Relaxed structures: R-3m RbDyS2(10-14) on P63/mmc WSe2(0001)

3 cells of RbDyS2(10-14) on 11 of WSe2(0001), with [20-2-1] along [5-4-10]; the film is strained by +0.5% and −4.7% in the plane and +1.1% along its normal. The learned potential PET-MAD placed the film on the substrate, for up to three pairs of terminations. DFT then relaxed up to 6 Å on each side of the interface, with the rest of the substrate held and the rest of the film rigid, and the same atoms of each slab alone.

The interface (21 Dy, 21 Rb, 42 S, 88 Se and 44 W atoms), relaxed in r2SCAN+rVV10:
216
Lattice="-1.6497 8.5719 0 -11.5476 -2.8573 0 0 0 60.48" pbc="T T F"
Se -9.892 -1.912 7.716
Se -11.541 0.946 7.716
Se -8.242 0.946 7.716
Se -4.943 0.946 7.716
Se -1.643 0.946 7.716
Se -9.892 3.803 7.716
Se -6.592 3.803 7.716
Se -3.293 3.803 7.716
Se -8.242 6.66 7.716
Se -4.943 6.66 7.716
Se -1.643 6.66 7.716
W -11.544 -0.959 9.379
W -8.245 -0.959 9.379
W -4.945 -0.959 9.379
W -9.894 1.898 9.379
W -6.595 1.898 9.379
W -3.296 1.898 9.379
W -11.544 4.755 9.379
W -8.245 4.755 9.379
W -4.945 4.755 9.379
W -1.646 4.755 9.379
W -3.296 7.613 9.379
Se -9.894 -1.912 11.04
Se -11.544 0.945 11.04
Se -8.245 0.945 11.04
Se -4.945 0.945 11.04
Se -1.646 0.945 11.04
Se -9.894 3.803 11.04
Se -6.595 3.802 11.04
Se -3.296 3.802 11.04
Se -8.245 6.66 11.04
Se -4.945 6.66 11.04
Se -1.646 6.66 11.04
Se -11.548 -0.952 14.356
Se -8.248 -0.952 14.356
Se -4.949 -0.952 14.356
Se -9.898 1.905 14.356
Se -6.599 1.905 14.356
Se -3.299 1.905 14.356
Se -11.548 4.762 14.356
Se -8.248 4.762 14.356
Se -4.949 4.762 14.356
Se -1.65 4.762 14.356
Se -3.299 7.619 14.356
W -9.898 -1.905 16.022
W -11.548 0.952 16.022
W -8.248 0.952 16.022
W -4.949 0.952 16.022
W -1.65 0.952 16.022
W -9.898 3.81 16.022
W -6.599 3.81 16.022
W -3.299 3.81 16.022
W -8.248 6.667 16.022
W -4.949 6.667 16.022
W -1.65 6.667 16.022
Se -11.548 -0.952 17.688
Se -8.248 -0.952 17.688
Se -4.949 -0.952 17.688
Se -9.898 1.905 17.688
Se -6.599 1.905 17.688
Se -3.299 1.905 17.688
Se -11.548 4.762 17.688
Se -8.248 4.762 17.688
Se -4.949 4.762 17.688
Se -1.65 4.762 17.688
Se -3.299 7.619 17.688
Se -9.898 -1.905 20.897
Se -11.548 0.952 20.897
Se -8.248 0.952 20.897
Se -4.949 0.952 20.897
Se -1.65 0.952 20.897
Se -9.898 3.81 20.897
Se -6.599 3.81 20.897
Se -3.299 3.81 20.897
Se -8.248 6.667 20.897
Se -4.949 6.667 20.897
Se -1.65 6.667 20.897
W -11.548 -0.952 22.563
W -8.248 -0.952 22.563
W -4.949 -0.952 22.563
W -9.898 1.905 22.563
W -6.599 1.905 22.563
W -3.299 1.905 22.563
W -11.548 4.762 22.563
W -8.248 4.762 22.563
W -4.949 4.762 22.563
W -1.65 4.762 22.563
W -3.299 7.619 22.563
Se -9.898 -1.905 24.23
Se -11.548 0.952 24.23
Se -8.248 0.952 24.23
Se -4.949 0.952 24.23
Se -1.65 0.952 24.23
Se -9.898 3.81 24.23
Se -6.599 3.81 24.23
Se -3.299 3.81 24.23
Se -8.248 6.667 24.23
Se -4.949 6.667 24.23
Se -1.65 6.667 24.23
Se -11.563 -0.945 27.507
Se -8.255 -0.947 27.493
Se -4.951 -0.939 27.51
Se -9.911 1.912 27.49
Se -6.601 1.918 27.507
Se -3.307 1.919 27.525
Se -11.559 4.772 27.492
Se -8.25 4.779 27.495
Se -4.956 4.781 27.518
Se -1.671 4.771 27.509
Se -3.309 7.634 27.514
W -9.904 -1.899 29.164
W -11.561 0.967 29.165
W -8.263 0.958 29.155
W -4.96 0.958 29.18
W -1.654 0.96 29.187
W -9.903 3.822 29.151
W -6.613 3.829 29.172
W -3.315 3.828 29.189
W -8.257 6.68 29.169
W -4.957 6.684 29.187
W -1.653 6.677 29.17
Se -11.538 -0.936 30.833
Se -8.258 -0.945 30.827
Se -9.907 1.923 30.819
Se -6.626 1.918 30.825
Se -3.312 1.917 30.848
Se -11.54 4.769 30.828
Se -8.267 4.778 30.836
Se -1.656 4.777 30.847
Se -3.293 7.624 30.849
Se -4.966 -0.946 30.852
Se -4.974 4.781 30.857
Rb -9.211 0.413 34.009
Rb -5.347 1.36 34.025
Rb -1.521 2.321 34.014
S -10.728 -2.626 34.104
S -6.863 -1.69 34.079
S -3.032 -0.739 34.099
S -11.569 2.419 34.535
S -7.721 3.358 34.537
Dy -10.056 4.729 34.509
Dy -6.2 5.664 34.507
Dy -2.358 6.632 34.517
S -3.86 4.316 34.553
S -10.055 4.684 37.144
S -6.208 5.632 37.145
S -2.356 6.589 37.151
Rb -10.745 -1.848 37.298
Rb -6.897 -0.897 37.285
Rb -3.048 0.056 37.294
Dy -11.571 2.364 37.292
Dy -7.722 3.315 37.292
Dy -3.873 4.269 37.298
S -9.249 1.067 37.533
S -5.4 2.019 37.534
S -1.549 2.973 37.534
S -11.598 2.474 40.062
S -7.749 3.426 40.062
S -3.9 4.378 40.062
Dy -9.279 1.144 40.31
Dy -5.43 2.096 40.31
Dy -1.581 3.049 40.31
Rb -10.103 5.431 40.31
Rb -6.253 6.383 40.31
Rb -2.404 7.335 40.31
S -10.809 -1.138 40.558
S -6.96 -0.185 40.558
S -3.11 0.767 40.558
S -9.335 1.193 43.077
S -5.486 2.145 43.077
S -1.637 3.098 43.077
Dy -10.866 -1.089 43.325
Dy -7.017 -0.137 43.325
Dy -3.167 0.815 43.325
Rb -11.689 3.197 43.325
Rb -7.84 4.15 43.325
Rb -3.991 5.102 43.325
S -10.196 6.153 43.573
S -6.346 7.106 43.573
S -2.497 8.058 43.573
S -10.922 -1.041 46.092
S -7.073 -0.088 46.092
S -3.224 0.864 46.092
Rb -9.426 1.916 46.34
Rb -5.577 2.869 46.34
Rb -1.728 3.821 46.34
Dy -10.253 6.202 46.34
Dy -6.404 7.154 46.34
Dy -2.554 8.106 46.34
S -11.782 3.92 46.588
S -7.933 4.872 46.588
S -4.084 5.825 46.588
S -10.276 6.265 49.131
S -6.427 7.217 49.131
S -2.578 8.169 49.131
Rb -10.978 -0.354 49.397
Rb -7.129 0.599 49.397
Rb -3.28 1.551 49.397
Dy -11.807 4.013 49.366
Dy -7.958 4.965 49.366
Dy -4.109 5.917 49.366
S -9.475 2.637 49.495
S -5.626 3.589 49.495
S -1.776 4.542 49.495
Dy -9.476 2.576 52.142
Dy -5.627 3.529 52.142
S -11.808 3.954 52.139
Dy -1.778 4.481 52.142
S -7.959 4.906 52.139
S -4.109 5.859 52.139
S -11.018 0.427 52.621
S -7.169 1.38 52.621
S -3.32 2.332 52.621
Rb -8.652 -1.65 52.729
Rb -4.803 -0.698 52.729
Rb -0.954 0.254 52.729

The strained slab of R-3m RbDyS2(10-14) alone (21 Dy, 21 Rb and 42 S atoms), relaxed in r2SCAN+rVV10:
84
Lattice="-1.6497 8.5719 0 -11.5476 -2.8573 0 0 0 32" pbc="T T F"
Rb -9.223 0.424 6.607
Rb -5.374 1.377 6.607
Rb -1.525 2.329 6.607
S -10.72 -2.619 6.721
S -6.871 -1.667 6.721
S -3.021 -0.714 6.721
S -11.573 2.434 7.205
S -7.724 3.386 7.205
S -3.875 4.339 7.205
Dy -10.058 4.758 7.207
Dy -6.209 5.71 7.207
Dy -2.359 6.662 7.207
S -10.06 4.702 9.832
S -6.211 5.655 9.832
S -2.362 6.607 9.832
Rb -10.75 -1.824 9.943
Rb -6.901 -0.871 9.943
Rb -3.052 0.081 9.943
Dy -11.575 2.375 9.97
Dy -7.726 3.328 9.97
Dy -3.877 4.28 9.97
S -9.254 1.083 10.2
S -5.405 2.036 10.2
S -1.556 2.988 10.2
S -11.601 2.476 12.738
S -7.752 3.429 12.738
S -3.903 4.381 12.738
Dy -9.282 1.147 12.986
Dy -5.433 2.099 12.986
Dy -1.584 3.051 12.986
Rb -10.105 5.433 12.986
Rb -6.256 6.386 12.986
Rb -2.407 7.338 12.986
S -10.812 -1.135 13.234
S -6.962 -0.183 13.234
S -3.113 0.77 13.234
S -9.338 1.195 15.753
S -5.489 2.148 15.753
S -1.64 3.1 15.753
Dy -10.869 -1.087 16.001
Dy -7.019 -0.134 16.001
Dy -3.17 0.818 16.001
Rb -11.692 3.2 16.001
Rb -7.843 4.152 16.001
Rb -3.994 5.105 16.001
S -10.199 6.156 16.249
S -6.349 7.108 16.249
S -2.5 8.061 16.249
S -10.925 -1.038 18.768
S -7.076 -0.085 18.768
S -3.226 0.867 18.768
Rb -9.429 1.919 19.016
Rb -5.58 2.871 19.016
Rb -1.731 3.824 19.016
Dy -10.256 6.204 19.016
Dy -6.406 7.157 19.016
Dy -2.557 8.109 19.016
S -11.785 3.922 19.264
S -7.936 4.875 19.264
S -4.087 5.827 19.264
S -10.279 6.267 21.807
S -6.43 7.22 21.807
S -2.581 8.172 21.807
Dy -11.81 4.015 22.042
Dy -7.961 4.968 22.042
Dy -4.112 5.92 22.042
Rb -10.981 -0.351 22.073
Rb -7.132 0.602 22.073
Rb -3.283 1.554 22.073
S -9.478 2.639 22.171
S -5.628 3.592 22.171
S -1.779 4.544 22.171
Dy -9.479 2.579 24.818
Dy -5.63 3.531 24.818
S -11.811 3.957 24.815
Dy -1.781 4.484 24.818
S -7.961 4.909 24.815
S -4.112 5.862 24.815
S -11.021 0.43 25.297
S -7.172 1.383 25.297
S -3.323 2.335 25.297
Rb -8.655 -1.648 25.405
Rb -4.806 -0.695 25.405
Rb -0.956 0.257 25.405
